Relaxed structures: Ca3H2I4

Films of Ca3H2I4 with (100) faces were cut to different thicknesses. Each has the bulk's composition, and bare surfaces. Indices refer to the conventional cell of the ordered crystal (I4/mmm). The in-plane lattice was held at the bulk's, and all atoms relaxed.

Ca3H2I4 (I4/mmm), relaxed in r2SCAN (VASP):
{"group": "I4/mmm", "cell": {"a": 9.051, "c": 8.596}, "sites": [["Ca", "2b", 0, 0, 0.5], ["Ca", "4c", 0, 0.5, 0], ["H", "4d", 0, 0.5, 0.25], ["I", "8h", 0.2383, 0.2383, 0.5]]}

Ca3H2I4 (I4/mmm), relaxed in PBEsol (GPAW):
{"group": "I4/mmm", "cell": {"a": 8.928, "c": 8.506}, "sites": [["Ca", "2b", 0, 0, 0.5], ["Ca", "4c", 0, 0.5, 0], ["H", "4d", 0, 0.5, 0.25], ["I", "8h", 0.2388, 0.2388, 0.5]]}

The (100) surface of Ca3H2I4 (I4/mmm), 4.5 Å film, relaxed in r2SCAN (VASP):
9
Lattice="9.0506 0 0 0 8.5955 0 0 0 17.263" pbc="T T F"
I 2.336 0 6.522
I 6.715 0 6.522
Ca 0 0 8.631
Ca 4.525 0 8.631
H 0 2.252 8.631
Ca 0 4.298 8.631
H 0 6.343 8.631
I 2.336 0 10.741
I 6.715 0 10.741

The (100) surface of Ca3H2I4 (I4/mmm), 4.5 Å film, relaxed in PBEsol (GPAW):
9
Lattice="8.9279 0 0 0 8.5058 0 0 0 17.263" pbc="T T F"
I 2.301 0 6.542
I 6.627 0 6.542
Ca 0 0 8.631
Ca 4.464 0 8.631
H 0 2.222 8.631
Ca 0 4.253 8.631
H 0 6.284 8.631
I 2.301 0 10.721
I 6.627 0 10.721

The (100) surface of Ca3H2I4 (I4/mmm), 8.9 Å film, relaxed in r2SCAN (VASP):
18
Lattice="9.0506 0 0 0 8.5955 0 0 0 21.7258" pbc="T T F"
I 2.339 0 6.139
I 6.712 0 6.139
Ca 0 0 8.15
Ca 4.525 0 8.148
H 0 2.247 8.415
H 0 6.348 8.415
Ca 0 4.298 9.068
I 2.382 0 10.428
I 6.669 0 10.428
I 2.143 4.298 11.298
I 6.907 4.298 11.298
Ca 4.525 0 12.658
H 4.525 2.05 13.311
H 4.525 6.545 13.311
Ca 0 4.298 13.577
Ca 4.525 4.298 13.576
I 2.186 4.298 15.587
I 6.864 4.298 15.587

The (100) surface of Ca3H2I4 (I4/mmm), 8.9 Å film, relaxed in PBEsol (GPAW):
18
Lattice="8.9279 0 0 0 8.5058 0 0 0 21.7258" pbc="T T F"
I 2.307 0 6.163
I 6.621 0 6.163
Ca 0 0 8.155
Ca 4.464 0 8.16
H 0 2.223 8.442
H 0 6.283 8.442
Ca 0 4.253 9.116
I 2.345 0 10.407
I 6.583 0 10.407
I 2.119 4.253 11.319
I 6.809 4.253 11.319
Ca 4.464 0 12.61
H 4.464 2.03 13.283
H 4.464 6.476 13.283
Ca 0 4.253 13.566
Ca 4.464 4.253 13.571
I 2.157 4.253 15.562
I 6.771 4.253 15.562

The (100) surface of Ca3H2I4 (I4/mmm), 13.4 Å film, relaxed in r2SCAN (VASP):
27
Lattice="9.0506 0 0 0 8.5955 0 0 0 26.1886" pbc="T T F"
I 2.388 0 6.392
I 6.663 0 6.392
Ca 0 0 8.353
H 0 2.219 8.367
H 0 6.377 8.367
Ca 4.525 0 8.474
Ca 0 4.298 8.724
I 2.352 0 10.699
I 6.698 0 10.699
I 2.166 4.298 10.943
I 6.884 4.298 10.943
Ca 4.525 0 13.094
H 4.525 2.163 13.094
Ca 0 4.298 13.094
Ca 4.525 4.298 13.094
H 4.525 6.432 13.094
I 2.166 4.298 15.245
I 6.884 4.298 15.245
I 2.352 0 15.489
I 6.698 0 15.489
Ca 0 4.298 17.465
Ca 4.525 0 17.714
Ca 0 0 17.836
H 0 2.219 17.822
H 0 6.377 17.822
I 2.388 0 19.796
I 6.663 0 19.796

The (100) surface of Ca3H2I4 (I4/mmm), 13.4 Å film, relaxed in PBEsol (GPAW):
27
Lattice="8.9279 0 0 0 8.5058 0 0 0 26.1886" pbc="T T F"
I 2.362 0 6.474
I 6.566 0 6.474
Ca 0 0 8.408
H 0 2.194 8.402
H 0 6.312 8.402
Ca 4.464 0 8.546
Ca 0 4.253 8.777
I 2.31 0 10.738
I 6.617 0 10.738
I 2.14 4.253 10.969
I 6.788 4.253 10.969
Ca 4.464 0 13.094
H 4.464 2.14 13.094
Ca 0 4.253 13.094
Ca 4.464 4.253 13.094
H 4.464 6.366 13.094
I 2.14 4.253 15.22
I 6.788 4.253 15.22
I 2.31 0 15.451
I 6.617 0 15.451
Ca 0 4.253 17.412
Ca 4.464 0 17.642
Ca 0 0 17.781
H 0 2.194 17.786
H 0 6.312 17.786
I 2.362 0 19.715
I 6.566 0 19.715

The (100) surface of Ca3H2I4 (I4/mmm), 17.9 Å film, relaxed in r2SCAN (VASP):
36
Lattice="9.0506 0 0 0 8.5955 0 0 0 30.6514" pbc="T T F"
I 2.333 0 6.092
I 6.717 0 6.092
Ca 0 0 8.119
Ca 4.525 0 8.104
H 0 2.253 8.334
H 0 6.343 8.334
Ca 0 4.298 8.944
I 2.394 0 10.377
I 6.656 0 10.377
I 2.094 4.298 11.246
I 6.957 4.298 11.246
Ca 4.525 0 12.71
H 4.525 2.145 13.08
H 4.525 6.451 13.08
Ca 4.525 4.298 13.326
Ca 0 4.298 13.488
I 2.282 0 15.09
I 6.769 0 15.09
I 2.243 4.298 15.561
I 6.807 4.298 15.561
Ca 4.525 0 17.163
Ca 0 0 17.325
H 0 2.153 17.572
H 0 6.443 17.572
Ca 0 4.298 17.942
I 2.431 0 19.405
I 6.619 0 19.405
I 2.131 4.298 20.274
I 6.919 4.298 20.274
Ca 4.525 0 21.707
H 4.525 2.045 22.318
H 4.525 6.551 22.318
Ca 0 4.298 22.547
Ca 4.525 4.298 22.532
I 2.192 4.298 24.559
I 6.858 4.298 24.559

The (100) surface of Ca3H2I4 (I4/mmm), 17.9 Å film, relaxed in PBEsol (GPAW):
36
Lattice="8.9279 0 0 0 8.5058 0 0 0 30.6514" pbc="T T F"
I 2.301 0 6.182
I 6.627 0 6.182
Ca 0 0 8.187
Ca 4.464 0 8.179
H 0 2.232 8.426
H 0 6.274 8.426
Ca 0 4.253 9.075
I 2.353 0 10.417
I 6.575 0 10.417
I 2.058 4.253 11.362
I 6.869 4.253 11.362
Ca 4.464 0 12.702
H 4.464 2.117 13.132
H 4.464 6.389 13.132
Ca 4.464 4.253 13.404
Ca 0 4.253 13.591
I 2.229 0 15.029
I 6.699 0 15.029
I 2.235 4.253 15.622
I 6.693 4.253 15.622
Ca 4.464 0 17.061
Ca 0 0 17.247
H 0 2.136 17.519
H 0 6.369 17.519
Ca 0 4.253 17.949
I 2.405 0 19.29
I 6.522 0 19.29
I 2.111 4.253 20.235
I 6.817 4.253 20.235
Ca 4.464 0 21.576
H 4.464 2.021 22.225
H 4.464 6.485 22.225
Ca 0 4.253 22.473
Ca 4.464 4.253 22.464
I 2.163 4.253 24.47
I 6.765 4.253 24.47
